Relaxed structures: amorphous SrZrO3 on 4H-SiC

The learned potential PET-MAD made the insulator by melting and quenching. DFT then relaxed each cell, the stacks only partly.

A periodic stack with two interfaces, and hydrogen caps where the channel is cut (C120H24O69Si120Sr19Zr19), relaxed in r2SCAN:
371
Lattice="9.2284 5.328 0 -9.2284 5.328 0 0 0 47.6223" pbc="T T T"
Si 1.574 2.62 0.018
Si 0.008 10.603 -0.002
Si 3.092 5.329 0.057
Si 1.602 7.959 0.072
Si 0.015 5.312 0.43
C -3.06 7.126 0.544
C -3.038 1.789 0.58
C 0.012 1.752 0.572
C -4.602 4.444 0.59
C -1.542 4.438 0.622
C 4.618 4.431 0.603
C -6.13 7.079 0.622
C 0.022 7.101 0.643
C -1.536 9.748 0.599
C 1.557 4.415 0.66
C 3.116 7.089 0.67
C 1.536 9.73 0.652
Si -3.065 1.775 2.477
Si -0.002 1.762 2.485
Si -4.614 4.445 2.483
Si -1.55 4.433 2.548
Si 4.621 4.438 2.491
Si 7.683 4.435 2.486
Si -6.144 7.093 2.497
Si -3.081 7.116 2.469
Si 3.093 7.105 2.535
Si 1.542 9.764 2.518
Si 1.549 4.429 2.575
Si -0.002 7.114 2.565
C -1.538 0.888 3.142
C 1.538 0.888 3.142
C -6.152 3.552 3.142
C -3.076 3.552 3.142
C 0 3.552 3.142
C 3.076 3.552 3.142
C 6.152 3.552 3.142
C -4.614 6.216 3.142
C -1.538 6.216 3.142
C 1.538 6.216 3.142
C 4.614 6.216 3.142
C 0 8.88 3.142
Si -1.538 0.888 5.036
Si 1.538 0.888 5.036
Si -6.152 3.552 5.036
Si -3.076 3.552 5.036
Si 0 3.552 5.036
Si 3.076 3.552 5.036
Si 6.152 3.552 5.036
Si -4.614 6.216 5.036
Si -1.538 6.216 5.036
Si 1.538 6.216 5.036
Si 4.614 6.216 5.036
Si 0 8.88 5.036
C -3.076 1.776 5.666
C 0 1.776 5.666
C 3.076 1.776 5.666
C -7.69 4.44 5.666
C -4.614 4.44 5.666
C -1.538 4.44 5.666
C 1.538 4.44 5.666
C 4.614 4.44 5.666
C 7.69 4.44 5.666
C -3.076 7.104 5.666
C 0 7.104 5.666
C 3.076 7.104 5.666
Si -3.076 1.776 7.554
Si 0 1.776 7.554
Si 3.076 1.776 7.554
Si -7.69 4.44 7.554
Si -4.614 4.44 7.554
Si -1.538 4.44 7.554
Si 1.538 4.44 7.554
Si 4.614 4.44 7.554
Si 7.69 4.44 7.554
Si -3.076 7.104 7.554
Si 0 7.104 7.554
Si 3.076 7.104 7.554
C 0 0 8.178
C -4.614 2.664 8.178
C -1.538 2.664 8.178
C 1.538 2.664 8.178
C 4.614 2.664 8.178
C -6.152 5.328 8.178
C -3.076 5.328 8.178
C 0 5.328 8.178
C 3.076 5.328 8.178
C 6.152 5.328 8.178
C -1.538 7.992 8.178
C 1.538 7.992 8.178
Si 0 0 10.071
Si -4.614 2.664 10.071
Si -1.538 2.664 10.071
Si 1.538 2.664 10.071
Si 4.614 2.664 10.071
Si -6.152 5.328 10.071
Si -3.076 5.328 10.071
Si 0 5.328 10.071
Si 3.076 5.328 10.071
Si 6.152 5.328 10.071
Si -1.538 7.992 10.071
Si 1.538 7.992 10.071
C -3.076 1.776 10.702
C 0 1.776 10.702
C 3.076 1.776 10.702
C -7.69 4.44 10.702
C -4.614 4.44 10.702
C -1.538 4.44 10.702
C 1.538 4.44 10.702
C 4.614 4.44 10.702
C 7.69 4.44 10.702
C -3.076 7.104 10.702
C 0 7.104 10.702
C 3.076 7.104 10.702
H -3.076 1.776 11.772
H 0 1.776 11.772
H 3.076 1.776 11.772
H -7.69 4.44 11.772
H -4.614 4.44 11.772
H -1.538 4.44 11.772
H 1.538 4.44 11.772
H 4.614 4.44 11.772
H 7.69 4.44 11.772
H -3.076 7.104 11.772
H 0 7.104 11.772
H 3.076 7.104 11.772
H -3.076 1.776 15.632
H 0 1.776 15.632
H 3.076 1.776 15.632
H -7.69 4.44 15.632
H -4.614 4.44 15.632
H -1.538 4.44 15.632
H 1.538 4.44 15.632
H 4.614 4.44 15.632
H 7.69 4.44 15.632
H -3.076 7.104 15.632
H 0 7.104 15.632
H 3.076 7.104 15.632
C -3.076 1.776 16.702
C 0 1.776 16.702
C 3.076 1.776 16.702
C -7.69 4.44 16.702
C -4.614 4.44 16.702
C -1.538 4.44 16.702
C 1.538 4.44 16.702
C 4.614 4.44 16.702
C 7.69 4.44 16.702
C -3.076 7.104 16.702
C 0 7.104 16.702
C 3.076 7.104 16.702
Si 0 0 17.333
Si -4.614 2.664 17.333
Si -1.538 2.664 17.333
Si 1.538 2.664 17.333
Si 4.614 2.664 17.333
Si -6.152 5.328 17.333
Si -3.076 5.328 17.333
Si 0 5.328 17.333
Si 3.076 5.328 17.333
Si 6.152 5.328 17.333
Si -1.538 7.992 17.333
Si 1.538 7.992 17.333
C 0 0 19.227
C -4.614 2.664 19.227
C -1.538 2.664 19.227
C 1.538 2.664 19.227
C 4.614 2.664 19.227
C -6.152 5.328 19.227
C -3.076 5.328 19.227
C 0 5.328 19.227
C 3.076 5.328 19.227
C 6.152 5.328 19.227
C -1.538 7.992 19.227
C 1.538 7.992 19.227
Si -3.076 1.776 19.85
Si 0 1.776 19.85
Si 3.076 1.776 19.85
Si -7.69 4.44 19.85
Si -4.614 4.44 19.85
Si -1.538 4.44 19.85
Si 1.538 4.44 19.85
Si 4.614 4.44 19.85
Si 7.69 4.44 19.85
Si -3.076 7.104 19.85
Si 0 7.104 19.85
Si 3.076 7.104 19.85
C -3.076 1.776 21.738
C 0 1.776 21.738
C 3.076 1.776 21.738
C -7.69 4.44 21.738
C -4.614 4.44 21.738
C -1.538 4.44 21.738
C 1.538 4.44 21.738
C 4.614 4.44 21.738
C 7.69 4.44 21.738
C -3.076 7.104 21.738
C 0 7.104 21.738
C 3.076 7.104 21.738
Si -1.538 0.888 22.369
Si 1.538 0.888 22.369
Si -6.152 3.552 22.369
Si -3.076 3.552 22.369
Si 0 3.552 22.369
Si 3.076 3.552 22.369
Si 6.152 3.552 22.369
Si -4.614 6.216 22.369
Si -1.538 6.216 22.369
Si 1.538 6.216 22.369
Si 4.614 6.216 22.369
Si 0 8.88 22.369
C -1.538 0.888 24.262
C 1.538 0.888 24.262
C -6.152 3.552 24.262
C -3.076 3.552 24.262
C 0 3.552 24.262
C 3.076 3.552 24.262
C 6.152 3.552 24.262
C -4.614 6.216 24.262
C -1.538 6.216 24.262
C 1.538 6.216 24.262
C 4.614 6.216 24.262
C 0 8.88 24.262
Si 4.609 4.439 24.837
Si -0.011 1.778 24.941
Si 3.064 1.777 24.886
Si -7.692 4.441 24.945
Si -1.538 4.434 24.927
Si 1.552 4.441 24.93
Si -4.61 4.452 24.883
Si -3.082 7.102 24.88
Si 0 7.09 24.908
Si 3.066 7.112 24.881
Si 6.141 7.106 24.877
Si -1.527 9.769 24.863
C 4.612 4.446 26.682
C 3.045 7.151 26.747
C -1.522 9.766 26.725
C 3.037 1.791 26.755
C -1.547 4.42 26.849
C -4.601 4.495 26.764
C -3.109 7.121 26.761
C -0.026 7.06 26.795
C 6.081 7.099 26.756
C -0.055 1.785 26.873
C -7.696 4.443 26.904
C 1.594 4.448 26.86
Si 6.15 5.29 27.237
Si -4.678 2.745 27.341
Si 4.56 2.708 27.314
Si -1.554 7.99 27.324
Si -6.124 5.38 27.42
Si -3.056 5.359 27.426
Si 3.174 5.41 27.371
Si -1.66 2.636 27.507
Si 1.517 2.647 27.502
Si 0.023 5.272 27.494
Si 9.183 5.325 27.499
Si 1.49 7.936 27.497
O 6.143 5.179 28.889
O -1.611 8.062 28.95
O 4.443 2.812 28.96
O -4.734 2.88 28.995
O 3.591 5.63 28.98
O -2.022 2.47 29.107
O 1.505 2.575 29.132
O 0.114 5.096 29.111
O -5.902 5.54 29.056
O -3.042 5.529 29.098
O 1.413 7.764 29.103
O 9.015 5.247 29.157
Zr 5.219 6.664 29.93
Zr -4.394 6.586 30.087
Sr 2.147 4.511 30.335
Zr -1.92 9.487 30.359
Sr 1.772 9.595 30.426
Sr -0.28 1.96 30.628
Sr -0.679 6.626 30.63
O 6.809 6.006 31.243
O -3.147 7.952 31.207
O -0.399 8.943 31.436
O 4.135 6.593 31.799
O -5.205 6.012 31.887
O 1.218 5.865 32.254
O 0.943 0.782 32.634
O 2.282 8.837 32.998
O -0.231 3.368 33.156
Zr 2.709 6.941 33.196
Sr 6.208 6.736 33.378
Zr -6.393 5.575 33.452
Sr -3.625 7.562 33.521
O -1.319 6.721 33.559
Sr -0.218 9.188 33.735
Zr -0.078 5.268 33.865
O 2.736 2.246 34.126
O 6.547 4.51 34.324
Zr 0.721 1.973 34.415
O -4.809 5.069 34.697
O 1.527 6.098 34.838
O 4.104 7.151 34.779
O -7.908 5.386 35.033
O -1.417 1.601 35.261
O -0.851 4.723 35.783
Zr -4.949 3.537 35.931
Zr 6.978 5.102 36.196
O 0.828 2.575 36.45
Sr 2.997 4.83 36.469
O -0.842 9.117 36.522
Sr -0.115 6.82 36.776
Zr -1.173 3.05 36.867
O -3.305 3.25 36.954
O 5.369 4.518 37.17
Sr -8.146 5.384 37.325
O -6.092 4.04 37.428
O -1.319 0.974 37.841
O 1.934 6.326 37.969
O -1.234 3.44 38.943
Sr -2.837 8.419 38.963
O -0.639 7.141 39.131
Sr -4.479 3.949 39.299
Zr -1.531 1.559 39.739
Zr 1.298 7.005 39.703
O -3.556 6.177 39.818
O 7.197 4.916 40.424
O 4.171 3.306 40.519
O 3.148 7.682 40.567
O 0.08 1.312 40.847
O -3.188 2.214 40.822
Sr -1.439 5.419 40.772
O 1.13 5.428 40.803
O 0.86 8.934 40.827
Sr 4.305 5.585 41.172
Sr 1.637 3.189 41.43
Zr -4.542 6.903 41.443
O -5.58 5.136 41.529
Zr -0.533 10.081 41.83
Zr 2.532 8.92 42.061
O -3.056 6.735 42.662
Zr -2.906 2.415 42.81
O -1.723 3.886 42.796
O 7.398 6.088 43.048
O 3.448 2.337 43.163
O -8.09 4.94 43.235
O -0.92 8.682 43.235
O -4.869 2.862 43.26
O 3.928 5.294 43.621
O 1.793 7.67 43.575
O 1.141 3.908 43.702
Sr 6.2 3.696 44.321
Sr -4.741 5.609 44.433
Sr 0.115 1.693 44.493
Zr 2.875 3.657 44.592
Sr -0.94 5.132 44.688
Zr 3.342 6.96 44.732
Zr 0.442 8.889 44.72
O 4.484 2.704 45.88
O -1.37 2.906 45.907
O 6.14 5.333 45.944
O -2.958 5.37 45.946
O -1.206 7.95 45.897
O 1.668 2.749 46.029
O -6.347 5.223 45.98
O 2.929 5.339 46.031
O 4.533 7.928 45.983
O 0.042 10.455 45.974
O 1.643 7.786 46.051
Si -1.507 2.674 47.505
Si 4.597 2.666 47.532
Si 6.161 5.336 47.53
Si -1.5 7.992 47.535
Si -4.581 2.663 47.614
Si -6.182 5.295 47.566
Si -3.078 5.349 47.551

A periodic stack with two interfaces, and hydrogen caps where the channel is cut (C120H24O69Si120Sr19Zr19), relaxed in r2SCAN:
371
Lattice="9.2284 5.328 0 -9.2284 5.328 0 0 0 46.9878" pbc="T T T"
Si -4.596 2.665 -0.003
Si -3.075 5.311 0.012
Si 1.53 8.008 0.014
Si -1.552 2.627 0.062
Si 1.497 2.631 0.077
Si 3.059 5.338 0.133
Si 0.036 5.376 0.076
C -3.147 7.113 0.544
C -0.029 1.74 0.641
C 3.047 1.766 0.635
C -4.609 4.431 0.608
C -1.516 4.44 0.626
C 7.652 4.418 0.576
C -7.684 4.457 0.559
C -0.03 7.148 0.601
C 3.07 7.126 0.641
C 6.137 7.093 0.629
C 1.526 4.429 0.673
C 4.584 4.448 0.668
Si -0.006 1.762 2.523
Si -7.689 4.445 2.482
Si -4.615 4.438 2.504
Si -1.533 4.438 2.524
Si 1.536 4.434 2.547
Si 4.614 4.436 2.531
Si -6.154 7.098 2.512
Si -3.093 7.111 2.477
Si -0.009 7.12 2.505
Si 3.078 7.112 2.53
Si 6.15 7.099 2.515
Si -1.545 9.759 2.476
C -1.538 0.888 3.142
C 1.538 0.888 3.142
C -6.152 3.552 3.142
C -3.076 3.552 3.142
C 0 3.552 3.142
C 3.076 3.552 3.142
C 6.152 3.552 3.142
C -4.614 6.216 3.142
C -1.538 6.216 3.142
C 1.538 6.216 3.142
C 4.614 6.216 3.142
C 0 8.88 3.142
Si -1.538 0.888 5.036
Si 1.538 0.888 5.036
Si -6.152 3.552 5.036
Si -3.076 3.552 5.036
Si 0 3.552 5.036
Si 3.076 3.552 5.036
Si 6.152 3.552 5.036
Si -4.614 6.216 5.036
Si -1.538 6.216 5.036
Si 1.538 6.216 5.036
Si 4.614 6.216 5.036
Si 0 8.88 5.036
C -3.076 1.776 5.666
C 0 1.776 5.666
C 3.076 1.776 5.666
C -7.69 4.44 5.666
C -4.614 4.44 5.666
C -1.538 4.44 5.666
C 1.538 4.44 5.666
C 4.614 4.44 5.666
C 7.69 4.44 5.666
C -3.076 7.104 5.666
C 0 7.104 5.666
C 3.076 7.104 5.666
Si -3.076 1.776 7.554
Si 0 1.776 7.554
Si 3.076 1.776 7.554
Si -7.69 4.44 7.554
Si -4.614 4.44 7.554
Si -1.538 4.44 7.554
Si 1.538 4.44 7.554
Si 4.614 4.44 7.554
Si 7.69 4.44 7.554
Si -3.076 7.104 7.554
Si 0 7.104 7.554
Si 3.076 7.104 7.554
C 0 0 8.178
C -4.614 2.664 8.178
C -1.538 2.664 8.178
C 1.538 2.664 8.178
C 4.614 2.664 8.178
C -6.152 5.328 8.178
C -3.076 5.328 8.178
C 0 5.328 8.178
C 3.076 5.328 8.178
C 6.152 5.328 8.178
C -1.538 7.992 8.178
C 1.538 7.992 8.178
Si 0 0 10.071
Si -4.614 2.664 10.071
Si -1.538 2.664 10.071
Si 1.538 2.664 10.071
Si 4.614 2.664 10.071
Si -6.152 5.328 10.071
Si -3.076 5.328 10.071
Si 0 5.328 10.071
Si 3.076 5.328 10.071
Si 6.152 5.328 10.071
Si -1.538 7.992 10.071
Si 1.538 7.992 10.071
C -3.076 1.776 10.702
C 0 1.776 10.702
C 3.076 1.776 10.702
C -7.69 4.44 10.702
C -4.614 4.44 10.702
C -1.538 4.44 10.702
C 1.538 4.44 10.702
C 4.614 4.44 10.702
C 7.69 4.44 10.702
C -3.076 7.104 10.702
C 0 7.104 10.702
C 3.076 7.104 10.702
H -3.076 1.776 11.772
H 0 1.776 11.772
H 3.076 1.776 11.772
H -7.69 4.44 11.772
H -4.614 4.44 11.772
H -1.538 4.44 11.772
H 1.538 4.44 11.772
H 4.614 4.44 11.772
H 7.69 4.44 11.772
H -3.076 7.104 11.772
H 0 7.104 11.772
H 3.076 7.104 11.772
H -3.076 1.776 15.632
H 0 1.776 15.632
H 3.076 1.776 15.632
H -7.69 4.44 15.632
H -4.614 4.44 15.632
H -1.538 4.44 15.632
H 1.538 4.44 15.632
H 4.614 4.44 15.632
H 7.69 4.44 15.632
H -3.076 7.104 15.632
H 0 7.104 15.632
H 3.076 7.104 15.632
C -3.076 1.776 16.702
C 0 1.776 16.702
C 3.076 1.776 16.702
C -7.69 4.44 16.702
C -4.614 4.44 16.702
C -1.538 4.44 16.702
C 1.538 4.44 16.702
C 4.614 4.44 16.702
C 7.69 4.44 16.702
C -3.076 7.104 16.702
C 0 7.104 16.702
C 3.076 7.104 16.702
Si 0 0 17.333
Si -4.614 2.664 17.333
Si -1.538 2.664 17.333
Si 1.538 2.664 17.333
Si 4.614 2.664 17.333
Si -6.152 5.328 17.333
Si -3.076 5.328 17.333
Si 0 5.328 17.333
Si 3.076 5.328 17.333
Si 6.152 5.328 17.333
Si -1.538 7.992 17.333
Si 1.538 7.992 17.333
C 0 0 19.227
C -4.614 2.664 19.227
C -1.538 2.664 19.227
C 1.538 2.664 19.227
C 4.614 2.664 19.227
C -6.152 5.328 19.227
C -3.076 5.328 19.227
C 0 5.328 19.227
C 3.076 5.328 19.227
C 6.152 5.328 19.227
C -1.538 7.992 19.227
C 1.538 7.992 19.227
Si -3.076 1.776 19.85
Si 0 1.776 19.85
Si 3.076 1.776 19.85
Si -7.69 4.44 19.85
Si -4.614 4.44 19.85
Si -1.538 4.44 19.85
Si 1.538 4.44 19.85
Si 4.614 4.44 19.85
Si 7.69 4.44 19.85
Si -3.076 7.104 19.85
Si 0 7.104 19.85
Si 3.076 7.104 19.85
C -3.076 1.776 21.738
C 0 1.776 21.738
C 3.076 1.776 21.738
C -7.69 4.44 21.738
C -4.614 4.44 21.738
C -1.538 4.44 21.738
C 1.538 4.44 21.738
C 4.614 4.44 21.738
C 7.69 4.44 21.738
C -3.076 7.104 21.738
C 0 7.104 21.738
C 3.076 7.104 21.738
Si -1.538 0.888 22.369
Si 1.538 0.888 22.369
Si -6.152 3.552 22.369
Si -3.076 3.552 22.369
Si 0 3.552 22.369
Si 3.076 3.552 22.369
Si 6.152 3.552 22.369
Si -4.614 6.216 22.369
Si -1.538 6.216 22.369
Si 1.538 6.216 22.369
Si 4.614 6.216 22.369
Si 0 8.88 22.369
C -1.538 0.888 24.262
C 1.538 0.888 24.262
C -6.152 3.552 24.262
C -3.076 3.552 24.262
C 0 3.552 24.262
C 3.076 3.552 24.262
C 6.152 3.552 24.262
C -4.614 6.216 24.262
C -1.538 6.216 24.262
C 1.538 6.216 24.262
C 4.614 6.216 24.262
C 0 8.88 24.262
Si -3.077 1.784 24.837
Si 4.606 4.419 24.841
Si -1.522 9.76 24.83
Si 0.016 1.783 24.887
Si -4.625 4.44 24.935
Si -1.532 4.446 24.884
Si 1.54 4.452 24.924
Si -6.149 7.099 24.914
Si -3.072 7.096 24.928
Si 0.004 7.098 24.923
Si 3.075 7.107 24.909
Si -7.69 4.443 24.951
C -1.53 4.443 26.742
C 4.635 4.381 26.746
C -1.506 9.766 26.716
C -3.059 1.766 26.75
C 0.033 1.806 26.753
C 3.087 1.781 26.803
C 1.57 4.471 26.829
C -3.048 7.097 26.844
C 0.02 7.102 26.814
C 3.112 7.099 26.771
C -4.619 4.436 26.853
Si 6.167 5.293 26.903
C 1.52 9.775 26.888
Si -1.498 2.679 27.329
Si 1.556 2.695 27.42
Si -3.047 5.3 27.447
Si -0.009 5.325 27.436
Si -1.494 8.017 27.448
Si -0.045 0.073 27.467
Si 3.166 5.343 27.454
Si -6.167 5.354 27.5
Si -4.598 7.945 27.482
Si 1.587 7.949 27.489
Si 4.619 7.962 27.468
O -1.588 2.672 28.938
O 3.512 5.282 29.008
O 8.84 5.549 29.032
O -1.432 8.267 29.039
O 1.601 2.711 29.065
O -2.961 5.221 29.087
O -0.142 5.229 29.078
O 1.698 7.812 29.09
O 4.798 7.843 29.069
O -4.655 7.868 29.14
O -6.178 5.505 29.162
Sr 6.356 6.084 29.939
Zr 2.898 2.018 30.404
Zr -1.371 4.084 30.389
Sr -4.694 4.235 30.547
Sr 1.774 5.64 30.483
Sr 0.474 9.252 30.452
Sr -2.699 7.187 30.595
O -2.057 2.366 31.426
O 0.249 3.678 31.619
O 3.063 3.756 31.609
O -2.558 5.038 31.634
O -7.612 6.163 31.597
O 0.467 7.187 31.932
Zr -0.228 1.705 31.992
O 8.058 5.137 31.996
O -4.848 6.805 31.982
Zr 4.468 3.373 32.932
O 5.413 5.168 33.157
O -2.665 8.063 33.35
Zr 7.328 4.543 33.759
Sr -3.255 5.59 33.784
Zr 0.174 7.188 33.821
O 0.029 1.757 33.935
Sr 1.123 4.067 34.223
Sr -7.281 5.374 34.204
O -0.012 9.123 34.349
O -0.928 5.664 34.503
O 3.553 3.526 34.635
O -5.174 3.924 34.848
O 1.809 6.565 34.755
Sr 4.163 6.101 35.124
O 7.009 5.192 35.732
Sr -0.829 1.925 36.1
O 2.108 1.323 36.258
O -3.73 5.876 36.262
O 0.488 3.857 36.664
Zr -4.518 4.102 36.686
Sr 4.358 2.6 36.789
Sr -1.391 5.621 36.892
O 4.143 7.445 37.146
O -2.555 3.397 37.194
Sr 1.722 7.821 37.236
O 0.415 9.877 37.294
O 3.302 4.982 37.513
Zr 7.652 4.481 37.684
O -2.288 8.017 37.678
Zr -7.504 6.025 38.035
O -5.968 4.65 38.075
Zr 1.511 4.392 38.218
O 0.534 6.098 38.333
O 6.37 5.939 38.455
O -0.286 1.506 38.581
O 2.722 2.502 38.773
Zr 4.401 6.29 38.815
Zr -2.087 2.666 39.092
O -1.529 4.543 39.655
O 2.721 7.274 39.679
O -1.044 9.491 39.726
O -3.9 2.599 39.831
Sr -1.757 7.149 39.967
O -7.481 5.75 40.345
O 3.904 4.892 40.356
Sr -5.667 4.068 40.516
O 1.38 4.232 40.475
Zr -0.21 0.377 40.634
Zr 3.443 2.917 40.671
O -4.131 7.28 40.75
O -1.148 2.212 41.068
Zr 2.132 6.172 41.234
Zr -0.489 4.241 41.436
O 0.153 6.353 41.598
O 2.556 7.955 42.51
O -0.275 10.3 42.461
O 3.08 2.468 42.702
O -1.993 4.924 42.707
O 2.96 5.432 42.974
O 0.42 3.708 43.221
Sr -0.08 8.127 43.605
Sr -7.632 5.96 43.806
Sr 7.326 6.143 43.863
Sr -3.92 6.708 43.883
Zr 2.559 3.76 44.183
Zr 3.149 7.123 44.288
Zr -1.212 4.381 44.47
O -1.733 7.871 45.218
O 4.185 2.917 45.31
O 5.933 5.302 45.349
O -5.936 5.418 45.276
O 1.637 7.937 45.315
O 4.608 7.931 45.312
O -0.083 10.605 45.294
O -1.548 2.633 45.377
O 1.443 2.642 45.416
O -2.905 5.19 45.365
O 0.127 5.456 45.404
O 2.955 5.393 45.462
Si -1.619 7.987 46.845
Si 4.502 2.723 46.948
Si -6.112 5.342 46.893
Si 6.097 5.308 46.937
Si -0.042 10.623 46.924
